Relaxed surfaces of InLi2RhF8 (P21212)

Miller indices refer to the conventional cell with roughly a = 4.9 Å, b = 4.7 Å, c = 11.5 Å. A slab's termination, or an adsorbate's site, needn't be the most stable one. Unless it was free, the lattice is the bulk crystal's, which may come from another functional.

A (001) slab (16 F, 2 In, 4 Li and 2 Rh atoms), relaxed in r2SCAN with the first 12 atoms held:
24
Lattice="4.6021 0 0 0 4.9282 0 0 0 24.7774" pbc="T T F"
F 3.522 0.772 10.25
F 1.08 4.157 10.25
In 2.301 2.464 10.498
F 1.036 1.59 11.811
F 3.566 3.338 11.811
Li 0 0 11.91
Li 0 2.464 13.129
F 3.426 0.844 13.272
F 1.176 4.084 13.272
Rh 2.301 0 14.625
F 1.116 1.628 14.632
F 3.486 3.3 14.632
F 3.465 1.023 7.237
F 1.137 3.905 7.237
Li 2.301 2.464 7.372
In 0 0 8.55
F 1.261 1.659 8.823
F 3.341 3.27 8.823
F 3.398 0.852 16.121
Rh 0 2.464 16.122
F 1.204 4.076 16.121
Li 2.301 0 17.482
F 1.069 1.553 17.465
F 3.533 3.376 17.465

A (111) slab (64 F, 8 In, 16 Li and 8 Rh atoms), relaxed in r2SCAN with the first 39 atoms held:
96
Lattice="6.7429 0 0 3.141 12.1315 0 0 0 27.0327" pbc="T T F"
Li 4.942 3.914 11.242
Li 6.512 9.854 11.206
F 6.315 5.426 11.424
F 8.382 9.858 11.549
In 3.141 11.211 11.598
Rh 1.57 5.352 11.657
F 1.301 0.755 11.807
F 3.569 5.29 11.894
In 3.371 0.92 12.129
Rh 4.942 6.78 12.069
F 6.327 8.148 12.208
F 5.442 0.609 12.313
Li 6.743 2.277 12.52
Li 8.313 8.217 12.484
F 1.419 3.664 12.625
F 3.557 8.012 12.681
F 6.339 11.084 12.931
F 5.323 3.507 13.17
F 8.163 6.389 13.399
F 3.545 10.882 13.633
F 3.147 1.76 13.954
F 5.323 6.225 13.967
F 8.245 9.108 14.15
F 0.455 1.671 14.263
Li 3.371 8.922 14.438
Li 1.801 2.982 14.474
F 3.174 4.494 14.655
F 5.241 8.926 14.781
In 6.743 10.279 14.829
Rh 5.172 4.419 14.889
F 8.044 11.954 15.039
F 7.171 4.358 15.126
Rh 1.801 5.847 15.301
F 3.186 7.216 15.44
In 3.371 12.119 15.36
F 5.442 11.808 15.544
Li 5.172 7.285 15.716
Li 3.602 1.345 15.752
F 5.021 2.731 15.857
F 4.758 5.41 6.845
F 6.794 0.624 7.181
F 7.723 11.076 7.454
F 7.102 3.511 7.734
F 4.854 8.012 7.655
Li 9.59 11.058 7.86
F 4.808 10.832 8.136
Li 7.887 4.972 8.242
F 2.635 6.393 8.214
F 4.413 1.722 8.426
In 6.336 12.114 8.404
Rh 4.651 6.298 8.483
In 6.541 1.865 8.741
F 6.671 6.303 8.703
Rh 8.063 7.816 8.897
F 2.674 9.21 8.908
F 1.95 1.558 8.99
Li 4.682 9.192 9.108
Li 3.17 3.138 9.36
F 4.478 4.523 9.386
F 6.716 9.104 9.452
F 9.467 12.041 9.702
F 1.737 4.423 9.947
F 4.534 7.371 10.226
F 6.721 11.814 10.416
F 6.289 2.662 10.614
F 8.468 7.155 10.75
F 4.647 10.093 10.842
F 3.602 2.602 11.051
F 7.181 7.075 15.941
F 3.249 10.135 16.183
F 2.116 2.494 16.344
F 5.005 5.456 16.61
F 7.231 10.014 16.887
F 6.58 0.668 17.234
F 2.184 5.284 17.176
F 3.849 0.695 17.403
F 5.198 8.171 17.427
Li 5.198 1.907 17.856
F 6.69 3.492 17.915
Li 7.038 8.144 18.034
In 3.732 9.358 18.043
Rh 1.951 3.462 18.082
F 2.248 7.991 18.326
F 3.983 3.444 18.357
Rh 5.374 4.952 18.474
F 4.966 11.047 18.51
F 6.767 6.298 18.699
In 7.182 11.27 18.678
Li 0.446 0.394 18.979
Li 2.15 6.186 18.977
F 9.249 10.622 19.042
F 1.71 1.81 19.071
F 4.076 6.194 19.153
F 6.791 9.475 19.489
F 5.113 0.69 19.556
F 1.795 4.493 19.716

A (102) slab (48 F, 6 In, 12 Li and 6 Rh atoms), relaxed in r2SCAN:
72
Lattice="4.6021 0 0 0 15.2647 0 0 0 25.4155" pbc="T T F"
F 3.403 5.371 7.125
F 3.417 13.431 7.355
F 1.127 10.347 7.586
Li 4.566 3.894 7.726
Li 2.255 11.882 7.684
F 1.176 2.373 7.942
F 3.471 8.237 7.994
F 3.364 0.783 8.2
In 2.522 6.466 8.554
Rh 4.509 14.445 8.584
F 1.005 5.12 8.712
F 1.095 12.905 8.797
In 0.031 9.618 9.102
F 3.301 11.165 9.062
F 3.428 3.439 9.182
F 1.172 7.838 9.427
Rh 2.277 1.874 9.453
F 1.142 0.245 9.811
F 3.47 13.906 10.085
F 3.612 6.116 10.202
Li 0.08 4.584 10.326
Li 2.272 12.272 10.284
F 1.224 10.499 10.639
F 1.117 2.94 10.703
F 3.579 8.862 10.823
F 3.404 1.256 11.047
Li 0.02 7.093 11.405
Li 2.268 14.855 11.4
F 1.204 5.535 11.621
F 1.27 13.253 11.583
F 3.511 3.958 11.927
F 3.396 11.564 11.923
Rh 0.009 2.294 12.274
In 2.335 9.763 12.29
F 1.131 0.709 12.518
F 1.061 8.203 12.498
F 3.432 6.6 12.897
F 3.362 14.371 12.918
Rh 2.31 5.015 13.142
In 0.034 12.811 13.126
F 1.21 3.351 13.489
F 1.095 11.01 13.493
F 3.505 1.774 13.795
F 3.571 9.321 13.832
Li 2.322 0.216 14.01
Li 4.569 7.719 14.015
F 1.103 6.053 14.369
F 1.278 13.712 14.592
F 3.418 4.37 14.713
F 3.525 12.075 14.777
Li 2.381 2.725 15.09
Li 4.573 10.302 15.131
F 1.311 1.193 15.213
F 1.169 8.668 15.331
F 3.443 7.064 15.604
Rh 4.578 5.436 15.963
F 3.473 14.736 15.988
F 1.127 3.871 16.233
In 2.332 12.956 16.313
F 1 11.409 16.353
F 3.396 9.669 16.618
F 3.306 2.189 16.703
Rh 2.208 8.129 16.832
In 0.221 0.843 16.862
F 1.063 6.526 17.215
F 1.17 14.337 17.421
F 3.478 4.936 17.474
Li 2.265 3.415 17.689
Li 4.556 10.692 17.731
F 3.428 12.227 17.83
F 1.116 9.143 18.061
F 1.102 1.938 18.291

A (011) slab (48 F, 6 In, 12 Li and 6 Rh atoms), relaxed in r2SCAN:
72
Lattice="4.9282 0 0 0 12.5315 0 0 0 26.5762" pbc="T T F"
F 0.189 1.554 6.801
F 0.036 7.499 6.988
F 1.113 10.712 7.386
Li 4.788 9.337 7.492
Li 0.444 3.273 7.69
F 3.997 4.718 7.691
F 3.627 10.974 7.737
F 1.449 5.331 7.96
In 0.076 12.439 7.956
Rh 4.805 6.32 8.498
F 2.018 0.403 8.604
F 3.061 7.192 8.813
Li 2.238 10.795 8.933
Li 2.664 4.667 9.07
F 1.754 3.093 9.232
F 4.32 1.439 9.268
F 0.688 7.995 9.414
F 0.534 11.263 9.913
F 3.002 9.541 10.017
F 4.296 5.079 10.147
In 2.48 1.531 10.315
Rh 2.334 7.812 10.526
F 1.671 5.959 10.924
F 3.095 12.162 10.942
F 0.787 1.011 11.471
F 4.054 7.444 11.582
F 3.312 2.589 11.832
Rh 0.007 5.645 11.942
In 4.882 11.605 11.863
F 1.531 8.605 12.143
F 0.811 3.906 12.329
F 4.057 9.951 12.671
F 3.219 5.242 12.946
Li 4.886 2.207 12.95
F 1.594 11.364 13.147
Li 4.882 8.349 13.228
Li 2.417 3.337 13.348
F 4.058 0.323 13.429
F 0.755 6.444 13.63
Li 2.422 9.479 13.626
F 1.593 1.736 13.905
F 3.275 7.78 14.247
F 3.996 3.081 14.433
Rh 2.471 6.041 14.635
In 2.418 0.082 14.713
F 0.848 9.098 14.744
F 1.59 4.242 14.994
F 3.252 10.675 15.105
F 0.631 12.056 15.634
F 4.135 5.728 15.652
Rh 4.799 3.874 16.05
In 0.016 10.156 16.261
F 1.832 6.608 16.429
F 0.538 2.145 16.559
F 2.998 0.424 16.664
F 3.152 3.691 17.162
F 4.218 8.593 17.344
F 1.856 10.247 17.308
Li 0.2 7.019 17.507
Li 4.702 0.892 17.644
F 0.597 4.494 17.763
F 4.482 11.283 17.972
Rh 2.341 5.367 18.078
F 3.913 6.356 18.617
In 2.54 11.779 18.621
F 1.162 0.713 18.839
F 1.533 6.969 18.886
Li 2.908 8.414 18.886
Li 2.324 2.35 19.084
F 3.577 0.975 19.19
F 2.501 4.187 19.588
F 2.653 10.133 19.775

A (113) slab (80 F, 10 In, 20 Li and 10 Rh atoms), relaxed in r2SCAN with the first 43 atoms held:
120
Lattice="6.7429 0 0 2.68 15.4169 0 0 0 27.0348" pbc="T T F"
In 3.141 1.477 11.516
F 5.854 9.514 11.475
F 8.003 11.374 11.576
Rh 7.852 9.348 11.656
F 7.701 7.41 11.827
F 3.108 9.193 11.845
F 2.686 5.125 12.236
F 4.862 7.039 12.256
F 4.442 2.91 12.408
F 6.737 4.914 12.479
Rh 4.481 10.472 12.629
F 6.339 0.803 12.673
F 1.84 2.566 12.806
In 6.512 2.926 12.769
F 4.182 13.915 12.951
Li 6.051 13.625 13.134
F 3.545 0.325 13.225
Li 1.34 6.016 13.22
F 5.866 11.656 13.328
F 7.921 13.485 13.447
Li 7.852 11.603 13.608
Li 3.141 3.994 13.694
F 7.702 9.559 13.672
F 3.096 11.334 13.701
F 2.713 7.312 14.018
F 4.862 9.173 14.119
In 2.68 14.693 14.059
Rh 4.711 7.147 14.199
F 4.56 5.208 14.37
F 6.71 6.991 14.389
F 6.288 2.923 14.779
F 1.721 4.837 14.799
F 1.301 0.709 14.951
F 3.596 2.713 15.022
Rh 8.083 8.27 15.172
F 5.878 14.019 15.216
F 5.442 0.365 15.349
In 3.371 0.724 15.312
F 7.784 11.713 15.494
Li 2.91 11.423 15.677
Li 4.942 3.814 15.763
F 3.084 13.54 15.768
F 2.725 9.455 15.871
F 4.601 7.158 6.768
F 1.517 6.893 7.004
F 4.332 11.753 7.185
F 6.705 9.259 7.266
F 3.246 0.778 7.63
F 6.283 5.109 7.568
Li 3.144 6.532 7.575
In 6.405 7.296 7.596
Li 3.244 2.813 7.991
F 1.206 2.303 8.092
F 5.059 2.44 8.211
F 3.158 4.677 8.187
Li 7.644 10.315 8.306
Rh 1.536 0.313 8.454
Li 4.742 0.301 8.483
F 7.165 13.894 8.658
F 6.449 0.06 8.924
F 2.224 11.8 8.897
In 6.472 3.655 8.963
Rh 4.249 11.703 9.038
F 4.115 9.808 9.149
F 4.417 13.752 9.069
F 6.247 11.493 9.199
F 3.207 7.02 9.58
F 5.885 7.303 9.587
F 7.995 9.235 9.748
F 0.969 5.04 9.92
F 2.84 2.958 10.11
Rh 7.59 12.708 10.096
In 3.054 5.117 10.233
F 5.108 4.698 10.269
Li 4.394 8.322 10.264
F 4.525 0.651 10.369
F 1.636 0.359 10.584
F 6.7 2.466 10.7
Li 6.28 0.295 10.756
F 8.98 13.83 10.937
Li 6.3 6.256 11.122
F 4.119 11.751 11.129
Li 4.211 13.67 11.065
F 6.203 13.556 11.202
Li 4.838 9.386 15.975
F 4.87 11.213 16.136
F 4.539 7.433 16.214
Li 6.905 1.813 16.333
F 6.725 9.137 16.282
F 6.238 5.158 16.622
Rh 1.509 5.054 16.738
F 1.674 7.056 16.705
In 6.352 12.473 16.688
F 3.516 4.872 16.929
F 1.344 3.116 17.006
F 3.225 0.571 17.295
F 2.754 11.691 17.422
F 5.293 2.563 17.581
F 7.649 13.828 17.673
F 0.086 0.297 17.808
Rh 4.843 6.167 17.753
In 3.003 13.732 17.906
Li 4.819 0.438 18.148
F 4.995 13.322 18.059
F 7.013 11.123 18.34
F 6.156 7.418 18.516
F 1.311 5.262 18.683
F 3.461 7.102 18.738
Li 1.52 7.127 18.802
Li 5.959 9.264 18.832
Li 1.517 3.384 18.897
In 2.248 10.624 19.062
F 4.154 9.973 19.174
F 5.171 4.97 19.293
F 3.153 3.085 19.35
Rh 5.063 2.967 19.461
F 7.973 8.986 19.579
F 2.561 12.6 19.713
F 4.907 1.083 19.827
F 6.941 2.81 19.886

A (110) slab (64 F, 8 In, 16 Li and 8 Rh atoms), relaxed in r2SCAN with the first 48 atoms held:
96
Lattice="6.7429 0 0 0 11.6559 0 0 0 28.815" pbc="T T F"
F 1.502 9.385 11.522
F 1.301 0.71 11.587
F 1.419 3.731 11.566
F 1.42 6.564 11.554
In 3.371 0.958 11.85
Li 0 2.37 11.85
Li 3.371 9.286 11.85
In 0 10.698 11.85
F 5.442 0.71 12.113
F 5.323 3.731 12.133
F 5.323 6.564 12.145
F 5.241 9.385 12.178
F 3.198 10.946 13.166
F 3.174 5.092 13.287
F 3.186 7.924 13.285
F 3.147 2.271 13.371
Li 1.801 3.589 13.532
Rh 5.172 5.085 13.532
Rh 1.801 6.571 13.532
Li 5.172 8.067 13.532
F 0.455 2.271 13.692
F 0.428 5.092 13.776
F 0.416 7.924 13.778
F 0.404 10.946 13.897
F 5.021 3.731 14.93
F 5.022 6.564 14.918
F 5.104 9.385 14.885
F 4.903 0.71 14.95
In 0.23 0.958 15.213
Li 3.602 2.37 15.213
Li 0.23 9.286 15.213
In 3.602 10.698 15.213
F 2.301 0.71 15.476
F 2.182 3.731 15.497
F 2.182 6.564 15.509
F 2.1 9.385 15.542
F 0.057 10.946 16.53
F 0.045 7.924 16.649
F 0.006 2.271 16.734
F 0.033 5.092 16.65
Li 5.403 3.589 16.895
Rh 2.031 5.085 16.895
Rh 5.403 6.571 16.895
Li 2.031 8.067 16.895
F 4.057 2.271 17.056
F 4.03 5.092 17.14
F 4.018 7.924 17.141
F 4.006 10.946 17.261
F 6.521 11.272 7.157
F 4.123 0.619 7.96
F 5.147 2.874 8.034
F 4.327 9.498 7.986
Li 6.18 9.703 8.334
In 6.201 1.13 8.426
F 1.654 0.851 8.513
Li 3.137 2.413 8.484
In 2.869 10.762 8.52
F 1.384 9.428 8.611
F 1.878 3.796 8.749
F 1.84 6.543 8.874
F 6.25 8.035 9.846
F 6.214 11.057 9.813
F 6.357 5.163 9.878
Li 5.103 3.546 10.043
Li 1.498 8.027 9.983
F 6.44 2.241 10.093
Rh 1.643 5.11 10.161
Rh 4.965 6.629 10.21
F 3.71 2.181 10.264
F 3.652 5.08 10.37
F 3.577 7.974 10.432
F 3.442 10.96 10.507
F 1.878 3.722 18.288
F 1.887 6.566 18.263
F 1.891 9.379 18.252
F 1.645 0.799 18.356
Li 0.441 2.38 18.49
In 3.807 0.965 18.646
In 0.466 10.75 18.553
F 5.859 3.654 18.841
F 5.814 6.645 18.827
Li 3.764 9.485 18.829
F 5.917 0.713 18.977
F 5.767 9.58 19.304
F 3.359 11.019 19.805
F 3.704 5.156 20.017
F 3.674 8.029 20.045
F 3.322 2.242 20.111
Li 2.486 3.762 20.081
Rh 5.719 5.118 20.207
Rh 2.312 6.662 20.19
Li 5.774 7.994 20.355
F 0.992 5.123 20.47
F 0.97 7.996 20.495
F 5.634 3.808 21.542
F 5.534 6.548 21.492

A (013) slab (64 F, 8 In, 16 Li and 8 Rh atoms), relaxed in r2SCAN:
96
Lattice="4.9282 0 0 0 18.0686 0 0 0 26.0129" pbc="T T F"
F 3.986 11.928 7.088
F 1.313 1.79 7.205
F 4.085 6.953 7.442
F 0.783 15.567 7.584
F 3.514 4.064 7.708
F 1.503 12.854 7.995
Li 0.044 8.37 8.24
Li 4.766 17.09 8.201
F 3.943 1.001 8.29
In 0.062 2.767 8.428
In 2.731 5.866 8.442
F 0.732 10.184 8.428
Rh 2.297 14.653 8.351
F 1.701 7.646 8.541
F 3.1 16.434 8.466
Li 2.21 0.588 8.615
F 0.999 4.74 8.638
Rh 4.845 11.969 8.761
F 3.993 13.765 9.128
Li 2.319 9.33 9.169
F 3.202 11.059 9.539
F 0.869 17.642 9.648
F 1.686 2.186 9.672
F 4.032 8.491 9.927
F 1.607 14.787 10.124
F 3.403 5.774 10.336
F 4.179 3.21 10.377
F 0.811 12.145 10.633
F 3.331 0.53 11
F 1.579 9.441 10.971
Li 4.898 13.963 10.96
Li 4.925 4.999 11.147
F 0.819 6.816 11.344
F 4.111 15.684 11.268
Rh 2.42 11.258 11.389
In 2.565 2.416 11.541
In 0.085 17.491 11.529
F 1.617 4.217 11.632
Rh 4.879 8.535 11.7
F 3.293 12.981 11.681
Li 2.52 14.804 11.938
Li 2.457 5.845 11.998
F 4.056 10.327 12.145
F 0.854 1.309 12.167
F 3.251 7.639 12.47
F 1.763 16.686 12.491
F 0.906 14.049 12.633
F 4.056 4.979 12.845
F 1.591 11.332 13.168
F 3.37 2.261 13.38
F 0.786 8.671 13.543
F 4.227 17.693 13.522
F 3.318 15.002 13.846
F 1.592 5.983 13.867
Li 4.921 10.466 14.015
Li 0.056 1.506 14.075
F 0.829 3.33 14.332
Rh 2.415 7.776 14.313
F 4.081 12.094 14.381
In 0.1 13.895 14.472
In 2.549 16.888 14.484
Rh 4.884 5.052 14.624
F 1.647 0.626 14.745
F 3.283 9.494 14.668
Li 2.461 11.311 14.866
F 4.043 6.869 15.042
F 0.867 15.78 15.013
Li 2.434 2.347 15.053
F 3.275 4.165 15.379
F 1.715 13.1 15.635
F 0.939 10.536 15.677
F 4.071 1.524 15.889
F 1.568 7.82 16.086
F 4.15 14.124 16.341
F 3.333 16.737 16.365
F 0.738 5.251 16.474
Li 4.783 6.98 16.844
F 1.529 2.545 16.885
Rh 2.381 4.342 17.252
F 3.463 11.57 17.375
Li 4.674 15.723 17.398
F 4.165 8.664 17.472
F 0.636 17.945 17.547
F 3.196 6.126 17.585
In 0.267 10.444 17.571
In 2.526 13.544 17.585
Rh 4.761 1.657 17.662
F 1.479 15.31 17.723
Li 2.508 7.94 17.773
Li 2.302 17.289 17.812
F 3.967 3.457 18.018
F 1.05 12.246 18.304
F 3.247 0.743 18.428
F 1.621 9.357 18.571
F 3.777 14.52 18.808
F 1.522 4.383 18.925

A (100) slab (48 F, 6 In, 12 Li and 6 Rh atoms), relaxed in r2SCAN:
72
Lattice="4.6021 0 0 0 11.6559 0 0 0 28.4083" pbc="T T F"
F 0.925 2.236 7.003
F 0.672 10.878 7.054
F 1.339 7.861 7.238
F 1.39 5.139 7.313
Li 1.911 3.478 7.91
Li 0.277 9.244 7.902
In 4.588 0.822 8.041
Rh 2.381 6.554 8.177
F 3.165 2.148 8.665
F 3.338 10.948 8.758
F 3.488 5.034 8.937
F 3.54 8.008 8.876
F 1.034 9.403 9.626
F 1.109 3.641 9.68
F 1.204 6.522 9.738
F 1.151 0.672 9.772
Li 2.331 2.334 10.447
Rh 0.053 5.039 10.529
Li 4.592 8.099 10.483
In 2.305 10.682 10.532
F 3.395 0.714 11.253
F 3.501 3.695 11.335
F 3.552 6.545 11.348
F 3.59 9.39 11.406
F 1.295 2.249 12.088
F 1.223 7.917 12.123
F 1.246 5.069 12.162
F 1.096 10.93 12.225
In 0.014 0.951 12.962
Li 2.32 3.572 12.962
Rh 2.353 6.567 12.975
Li 0.039 9.273 12.978
F 3.531 10.951 13.745
F 3.365 2.274 13.838
F 3.467 5.087 13.81
F 3.468 7.931 13.813
F 1.167 3.725 14.595
F 1.166 6.569 14.598
F 1.064 9.382 14.57
F 1.23 0.704 14.663
Li 2.34 2.383 15.43
Rh 0.052 5.089 15.434
Li 0.019 8.084 15.446
In 2.315 10.705 15.446
F 3.397 0.726 16.184
F 3.547 6.587 16.246
F 3.524 3.739 16.285
F 3.596 9.407 16.32
F 1.289 2.266 17.002
F 1.25 5.111 17.06
F 1.2 7.961 17.074
F 1.093 10.941 17.155
In 0.004 0.974 17.876
Li 2.291 3.557 17.925
Rh 2.354 6.617 17.88
Li 0.03 9.321 17.962
F 3.452 10.984 18.636
F 3.505 5.134 18.671
F 3.411 8.015 18.728
F 3.335 2.253 18.783
F 1.239 3.648 19.532
F 1.187 6.622 19.472
F 1.037 0.708 19.65
F 0.864 9.508 19.743
Rh 0.08 5.102 20.232
In 2.287 10.834 20.368
Li 2.578 2.412 20.506
Li 4.212 8.178 20.498
F 3.691 6.516 21.096
F 3.64 3.795 21.17
F 2.973 0.777 21.354
F 3.226 9.42 21.406

A (212) slab (96 F, 12 In, 24 Li and 12 Rh atoms), relaxed in r2SCAN with the first 54 atoms held:
144
Lattice="10.4405 0 0 -2.3263 12.4393 0 0 0 26.428" pbc="T T F"
Rh 6.086 5.903 10.942
Li 4.057 2.98 11.012
F 4.284 8.868 11.116
F 0.163 2.788 11.241
F 2.622 4.321 11.31
F 6.586 10.372 11.264
Li 9.277 4.121 11.438
In 7.249 1.277 11.536
F -0.798 10.251 11.589
F 5.492 4.189 11.664
F 7.899 5.603 11.765
In 8.114 11.542 11.885
F 1.454 11.81 11.874
Li 6.086 8.697 11.984
F 4.334 11.738 12.069
F 0.215 5.456 12.16
F 9.124 0.725 12.308
F 2.618 6.972 12.31
Li 0.865 9.839 12.41
Rh -1.163 6.916 12.479
F 1.317 0.606 12.627
F 5.497 6.848 12.643
F 3.895 2.226 12.749
F 7.887 8.259 12.752
Li 0 2.221 13.047
Rh 2.029 5.144 12.978
F 0.227 8.11 13.151
F 6.546 2.03 13.277
F 9.005 3.562 13.346
F 2.529 9.613 13.3
Li 5.22 3.363 13.473
In 3.192 0.518 13.572
F 5.585 9.492 13.624
F 1.435 3.43 13.7
F 3.842 4.844 13.801
In 4.057 10.783 13.921
F 7.837 11.052 13.91
Li 2.029 7.938 14.019
F 0.277 10.979 14.105
F 6.599 4.697 14.195
F 9.001 6.213 14.346
F 2.74 12.405 14.344
Li 7.249 9.08 14.445
Rh 5.22 6.157 14.515
F 1.44 6.089 14.679
F 5.374 12.286 14.663
F -0.163 1.468 14.785
F 3.83 7.5 14.788
Rh 8.412 4.385 15.013
Li 6.383 1.462 15.083
F 6.61 7.351 15.187
F 2.489 1.271 15.312
F -1.528 8.854 15.335
F 4.948 2.804 15.381
F 3.964 2.447 5.626
F 5.981 4.352 6.748
F 4.481 11.644 7.057
In 4.897 2.727 7.294
F 0.163 5.923 7.307
F 7.44 11.79 7.312
Li 6.422 5.801 7.589
F 5.715 7.427 7.733
F 6.919 2.088 7.817
In 8.18 0.409 7.859
F 4.501 0.823 8.027
F 1.574 0.902 7.954
Li 3.852 10.094 8.023
F 8.318 7.037 8.154
Li -1.388 11.628 8.29
F 0.227 8.386 8.382
F 9.375 2.069 8.472
Rh 7.043 8.562 8.567
F 1.493 3.807 8.692
F 3.199 8.408 8.681
F 5.68 9.933 8.773
Rh -0.316 6.659 8.931
F 4.21 3.571 9.043
Li 8.107 3.619 8.952
F 0.278 11.124 9.14
F 8.422 9.817 9.167
F 6.683 5.064 9.294
In 0.877 2.064 9.438
Li 2.783 4.792 9.417
F 3.253 11.074 9.537
F 9.458 4.911 9.581
F 1.541 6.374 9.683
In 1.703 12.38 9.819
F 7.83 0.107 9.879
Li -0.23 9.501 9.87
F 0.218 0.086 10.062
F 4.279 6.221 10.099
F 6.708 7.742 10.312
F 2.758 1.538 10.366
Rh 2.895 7.701 10.425
Li 4.865 10.623 10.433
F 5.395 1.418 10.603
F -0.903 7.602 10.648
F 7.931 2.977 10.687
F 1.523 9.025 10.754
Li 1.203 2.634 15.449
In 7.267 12.199 15.57
F 7.835 2.65 15.736
F 1.558 8.838 15.665
F -0.226 4.077 15.857
F 3.879 10.233 15.933
Li 8.404 7.21 16.008
In -0.034 10.039 16.055
F 2.517 3.962 16.236
F 6.64 10.253 16.18
F 4.934 5.504 16.386
Rh 1.141 5.42 16.548
F -1.367 11.666 16.497
F 7.811 5.348 16.676
F -0.263 6.752 16.83
Li 2.989 8.346 16.761
F 1.249 11.67 16.846
F 6.232 0.698 17.018
Li 2.532 0.869 17.075
Rh 4.338 3.676 17.057
F 2.49 6.619 17.283
F 8.942 0.472 17.391
Li 7.661 1.918 17.441
F 0.978 1.98 17.407
In 3.189 11.34 17.541
F 7.752 7.927 17.677
F 3.781 1.98 17.836
F 4.687 8.128 17.751
F 6.148 3.405 17.902
F -0.359 9.349 17.927
In 6.303 9.29 17.988
Li 4.3 6.29 18.162
F 2.463 9.655 18.26
F 8.735 3.266 18.447
F 0.813 4.795 18.379
Li -0.951 7.646 18.384
F 4.957 10.879 18.533
Rh 7.446 4.839 18.569
F 3.754 4.575 18.676
Rh 0.273 2.968 18.944
F 6.068 6.139 18.933
Li 7.42 12.213 18.935
F 7.445 10.419 19.19
F 8.773 6.023 19.315
F -0.178 1.268 19.786

A (113) slab (80 F, 10 In, 20 Li and 10 Rh atoms), relaxed in r2SCAN with the first 43 atoms held:
120
Lattice="6.7429 0 0 2.68 15.4169 0 0 0 26.9027" pbc="T T F"
F 2.252 11.715 11.323
In 6.282 3.679 11.363
F 4.401 13.576 11.424
Rh 4.25 11.55 11.504
F 4.099 9.611 11.675
F 6.249 11.395 11.693
F 5.827 7.326 12.083
F 8.003 9.24 12.104
F 7.583 5.112 12.256
F 3.135 7.116 12.326
F 2.737 3.005 12.52
Rh 7.622 12.673 12.476
In 2.91 5.127 12.617
F 4.981 4.768 12.654
F 4.643 0.699 12.798
Li 6.512 0.41 12.982
F 6.686 2.526 13.073
Li 4.481 8.217 13.067
F 9.007 13.858 13.176
F 1.639 0.27 13.295
Li 6.282 6.195 13.541
F 4.1 11.761 13.52
F 6.237 13.535 13.548
Li 4.25 13.804 13.456
In 3.141 1.477 13.906
F 5.854 9.514 13.866
Rh 7.852 9.348 14.047
F 8.003 11.374 13.967
F 7.701 7.41 14.218
F 3.108 9.193 14.236
F 2.686 5.125 14.626
F 4.862 7.039 14.647
F 4.442 2.91 14.799
F 6.737 4.914 14.869
Rh 4.481 10.472 15.019
F 6.339 0.803 15.063
F 1.84 2.566 15.197
In 6.512 2.926 15.16
F 4.182 13.915 15.341
Li 6.051 13.625 15.525
F 3.545 0.325 15.616
Li 1.34 6.016 15.61
F 5.866 11.656 15.719
F 7.724 9.384 6.64
F 4.657 9.275 6.884
F 2.976 11.533 7.141
F 2.739 7.361 7.419
F 6.398 2.992 7.454
Li 6.256 8.767 7.464
In 2.779 9.538 7.488
F 4.354 4.535 7.92
Li 6.382 5.029 7.851
F 1.458 4.696 8.017
F 6.263 6.904 8.027
Li 3.994 12.481 8.222
Li 1.121 2.475 8.341
Rh 4.676 2.544 8.277
F 0.904 0.643 8.46
F 5.377 13.976 8.746
F 4.87 0.513 8.818
F 2.841 2.309 8.756
In 2.879 5.873 8.804
F 7.265 11.958 9.016
Rh 7.389 13.872 8.979
F 2.647 13.673 9.079
F 6.348 9.217 9.44
F 2.276 9.519 9.47
F 4.402 11.405 9.592
F 4.108 7.254 9.777
F 5.987 5.157 9.942
Rh 3.997 14.903 9.938
F 1.504 6.913 10.096
In 6.191 7.309 10.088
F 0.913 2.851 10.197
Li 7.516 10.487 10.201
F 4.78 2.54 10.449
F 3.096 4.675 10.533
Li 2.679 2.525 10.605
F 2.71 0.619 10.74
Li 4.683 0.543 10.915
F 6.661 0.335 11.016
Li 2.696 8.449 10.998
F 7.233 13.984 10.985
Li 7.888 11.602 15.945
F 8.05 13.411 15.889
Li 3.156 3.941 16.042
F 7.693 9.591 16.072
F 3.108 11.287 16.156
F 2.62 7.306 16.43
F 4.813 9.198 16.523
In 2.783 14.666 16.54
Rh 4.617 7.169 16.595
F 6.612 7 16.749
F 4.438 5.249 16.755
F 6.11 2.806 17.136
F 1.528 4.766 17.137
F 3.356 2.675 17.335
F 5.95 14.097 17.26
Rh 7.956 8.254 17.578
F 1.371 0.592 17.65
F 5.521 0.069 17.857
In 3.486 0.738 17.964
F 3.487 13.236 18.075
F 2.542 9.472 18.344
Li 2.584 11.399 18.31
Li 4.581 3.887 18.376
F 7.39 11.987 18.425
F 4.401 7.403 18.484
F 6.593 9.141 18.594
Li 6.45 1.812 18.665
Li 4.68 9.235 18.663
In 5.528 12.779 18.717
Rh 1.27 4.89 19.015
F 6.101 4.956 18.996
F 1.416 6.903 19.009
F 4.512 11.108 19.185
F 4.612 1.824 19.338
F 1.102 3.01 19.312
F 3.159 4.783 19.282
F 5.755 14.603 19.647
